Relaxed structures: P-3m1 SnS2(0001) on P42/mbc SeO2(100)

7 cells of SnS2(0001) on 2 of SeO2(100), with [1-540] along [01-1]; the film is strained by +4.4% and −1.8% in the plane and −0.9% along its normal. The learned potential PET-MAD placed the film on the substrate, for up to three pairs of terminations. DFT then relaxed up to 6 Å on each side of the interface, with the rest of the substrate held and the rest of the film rigid, and the same atoms of each slab alone.

The interface (80 O, 56 S, 40 Se and 28 Sn atoms), relaxed in r2SCAN+rVV10:
204
Lattice="5.0592 8.2437 0 -5.0592 8.2437 0 0 0 60.48" pbc="T T F"
O -0.015 2.524 7.937
O -0.015 10.768 7.937
Se -0.011 2.302 9.51
Se -0.011 10.546 9.51
O -3.808 9.204 9.696
O -1.265 9.197 9.71
O 1.252 9.204 9.696
O 3.795 9.197 9.71
O -2.523 11.926 9.868
O 2.537 11.926 9.868
Se -2.531 5.262 10.227
Se 2.529 5.262 10.227
Se -2.543 9.311 10.933
Se 2.516 9.311 10.933
O 1.21 5.241 11.436
O -2.547 7.723 11.393
O 2.512 7.723 11.393
O 1.21 13.484 11.436
O -1.248 5.259 11.481
O -1.248 13.502 11.481
Se -0.01 6.588 11.617
Se -0.01 14.831 11.617
O -0.004 1.466 12.28
O -0.004 9.709 12.28
O 0.01 6.756 13.227
O 0.01 14.999 13.227
Se -0.001 1.723 13.884
O -1.268 3.016 13.947
O 1.27 3.013 13.944
Se -0.001 9.966 13.884
O -1.268 11.26 13.947
O 1.27 11.256 13.944
O -2.53 8.746 14.233
O 2.53 8.746 14.233
Se -2.53 7.13 14.517
Se 2.53 7.13 14.517
Se -2.53 11.251 15.235
Se 2.53 11.251 15.235
O -2.53 4.624 15.52
O 2.53 4.624 15.52
Se 0 5.824 15.823
O -3.794 7.114 15.807
O -1.265 7.114 15.807
O 1.265 7.114 15.807
O 3.794 7.114 15.807
Se 0 14.068 15.823
O 0 2.704 16.434
O 0 10.948 16.434
O 0 5.539 17.439
O 0 13.783 17.439
Se 0 2.42 18.051
O -3.794 9.374 18.067
O -1.265 9.374 18.067
O 1.265 9.374 18.067
O 3.794 9.374 18.067
Se 0 10.664 18.051
O -2.53 11.863 18.355
O 2.53 11.863 18.355
Se -2.53 5.236 18.639
Se 2.53 5.236 18.639
Se -2.53 9.358 19.357
Se 2.53 9.358 19.357
O -2.53 7.741 19.641
O 2.53 7.741 19.641
O -1.265 5.252 19.929
O 1.265 5.252 19.929
Se 0 6.542 19.945
O -1.265 13.496 19.929
O 1.265 13.496 19.929
Se 0 14.786 19.945
O 0 1.418 20.556
O 0 9.661 20.556
O 0 6.826 21.561
O 0 15.07 21.561
Se 0 1.702 22.173
O -1.265 2.992 22.189
O 1.265 2.992 22.189
Se 0 9.946 22.173
O -1.265 11.236 22.189
O 1.265 11.236 22.189
O -2.53 8.746 22.476
O 2.53 8.746 22.476
Se -2.53 7.13 22.761
Se 2.53 7.13 22.761
Se -2.53 11.251 23.479
Se 2.53 11.251 23.479
O -2.528 4.605 23.775
O 2.535 4.609 23.765
O -3.792 7.111 24.042
O -1.266 7.114 24.041
O 1.266 7.109 24.043
O 3.794 7.114 24.042
Se -0.003 5.821 24.063
Se 0 14.063 24.076
O 0.113 2.671 24.767
O -0.036 10.903 24.785
O -0.012 5.52 25.66
O -0.002 13.771 25.674
Se -0.001 2.576 26.382
O 3.756 9.551 26.412
Se -0.048 10.78 26.403
O -1.293 9.473 26.596
O 1.174 9.45 26.601
O -2.641 11.877 26.62
O 2.514 11.955 26.693
O -3.928 9.436 26.754
Se 2.49 5.249 26.967
Se -2.552 5.31 27.083
Se 2.555 9.455 27.739
Se -2.548 9.497 27.895
O 2.598 7.855 27.983
O 1.242 5.281 28.221
Se 0.013 6.664 28.208
O -2.534 7.921 28.244
O -1.27 13.396 28.16
O -1.264 5.319 28.304
O 1.243 13.503 28.327
Se -0.063 14.806 28.29
O 0.11 7.202 29.7
O -0.184 15.174 29.83
S 1.844 3.446 32.013
S -1.073 5.79 32.041
S 2.559 6.98 32.001
S -3.887 8.207 32.043
S -0.326 9.352 32.022
S 3.303 10.514 32.018
S 0.409 12.847 32.016
Sn -0.316 14.841 33.421
Sn 0.42 1.885 33.498
Sn -2.485 4.241 33.486
Sn 1.123 5.416 33.452
Sn -1.763 7.771 33.494
Sn 1.859 8.942 33.458
Sn -1.033 11.305 33.48
S -0.305 3.846 34.926
S -3.228 6.207 34.924
S 0.409 7.375 34.913
S 4.023 8.543 34.907
S -2.467 9.746 34.942
S 1.151 10.905 34.919
S -1.759 13.285 34.897
S 1.855 3.463 37.915
S -1.036 5.819 37.915
S 2.578 6.996 37.915
S -3.927 8.174 37.915
S -0.313 9.351 37.915
S 3.3 10.529 37.915
S 0.409 12.884 37.915
Sn 0.416 1.892 39.364
Sn -2.475 4.247 39.364
Sn 1.138 5.425 39.364
Sn -1.753 7.78 39.364
Sn 1.861 8.958 39.364
Sn -1.03 11.314 39.364
Sn -0.307 14.847 39.364
S -0.3 3.854 40.811
S -3.191 6.209 40.811
S 0.423 7.387 40.811
S 4.037 8.565 40.811
S -2.468 9.742 40.811
S 1.146 10.92 40.811
S -1.745 13.275 40.811
S 1.855 3.463 43.791
S -1.036 5.819 43.791
S 2.578 6.996 43.791
S -3.927 8.174 43.791
S -0.313 9.351 43.791
S 3.3 10.529 43.791
S 0.409 12.884 43.791
Sn 0.416 1.892 45.241
Sn -2.475 4.247 45.241
Sn 1.138 5.425 45.241
Sn -1.753 7.78 45.241
Sn 1.861 8.958 45.241
Sn -1.03 11.314 45.241
Sn -0.307 14.847 45.241
S -0.3 3.854 46.688
S -3.191 6.209 46.688
S 0.423 7.387 46.688
S 4.037 8.565 46.688
S -2.468 9.742 46.688
S 1.146 10.92 46.688
S -1.745 13.275 46.688
S 1.846 3.484 49.664
S -1.044 5.839 49.664
S 2.569 7.017 49.664
S -3.936 8.195 49.664
S -0.322 9.372 49.664
S 3.292 10.55 49.664
S 0.401 12.905 49.664
Sn 0.409 1.914 51.113
Sn -2.482 4.27 51.113
Sn 1.132 5.447 51.113
Sn -1.76 7.803 51.113
Sn 1.854 8.98 51.113
Sn -1.037 11.336 51.113
Sn -0.314 14.869 51.113
S -0.307 3.876 52.56
S -3.198 6.231 52.56
S 0.416 7.409 52.56
S 4.029 8.587 52.56
S -2.475 9.764 52.56
S 1.138 10.942 52.56
S -1.753 13.297 52.56

The strained slab of P-3m1 SnS2(0001) alone (56 S and 28 Sn atoms), relaxed in r2SCAN+rVV10:
84
Lattice="5.0592 8.2437 0 -5.0592 8.2437 0 0 0 33.6" pbc="T T F"
S 1.848 3.451 6.543
S -1.043 5.807 6.541
S 2.571 6.985 6.542
S -3.932 8.163 6.543
S -0.32 9.339 6.543
S 3.294 10.517 6.543
S 0.402 12.874 6.542
Sn 0.414 1.88 7.992
Sn -2.477 4.236 7.991
Sn 1.137 5.414 7.99
Sn -1.753 7.768 7.991
Sn 1.86 8.946 7.991
Sn -1.031 11.301 7.991
Sn -0.309 14.835 7.991
S -0.302 3.843 9.438
S -3.193 6.198 9.438
S 0.421 7.374 9.439
S 4.034 8.552 9.439
S -2.47 9.729 9.44
S 1.144 10.908 9.439
S -1.748 13.263 9.439
S 1.84 3.469 12.414
S -1.051 5.824 12.414
S 2.563 7.002 12.414
S -3.942 8.179 12.414
S -0.328 9.357 12.414
S 3.285 10.535 12.414
S 0.394 12.89 12.414
Sn 0.401 1.898 13.863
Sn -2.49 4.253 13.863
Sn 1.123 5.431 13.863
Sn -1.768 7.786 13.863
Sn 1.846 8.964 13.863
Sn -1.045 11.319 13.863
Sn -0.322 14.852 13.863
S -0.315 3.859 15.31
S -3.206 6.215 15.31
S 0.408 7.392 15.31
S 4.022 8.57 15.31
S -2.483 9.748 15.31
S 1.131 10.926 15.31
S -1.76 13.281 15.31
S 1.84 3.469 18.291
S -1.051 5.824 18.291
S 2.563 7.002 18.291
S -3.942 8.179 18.291
S -0.328 9.357 18.291
S 3.285 10.535 18.291
S 0.394 12.89 18.291
Sn 0.401 1.898 19.74
Sn -2.49 4.253 19.74
Sn 1.123 5.431 19.74
Sn -1.768 7.786 19.74
Sn 1.846 8.964 19.74
Sn -1.045 11.319 19.74
Sn -0.322 14.852 19.74
S -0.315 3.859 21.187
S -3.206 6.215 21.187
S 0.408 7.392 21.187
S 4.022 8.57 21.187
S -2.483 9.748 21.187
S 1.131 10.926 21.187
S -1.76 13.281 21.187
S 1.831 3.49 24.163
S -1.059 5.845 24.163
S 2.554 7.023 24.163
S -3.95 8.2 24.163
S -0.337 9.378 24.163
S 3.277 10.556 24.163
S 0.386 12.911 24.163
Sn 0.394 1.92 25.612
Sn -2.497 4.275 25.612
Sn 1.117 5.453 25.612
Sn -1.774 7.808 25.612
Sn 1.839 8.986 25.612
Sn -1.052 11.341 25.612
Sn -0.329 14.874 25.612
S -0.322 3.882 27.059
S -3.213 6.237 27.059
S 0.401 7.415 27.059
S 4.014 8.592 27.059
S -2.49 9.77 27.059
S 1.123 10.948 27.059
S -1.768 13.303 27.059
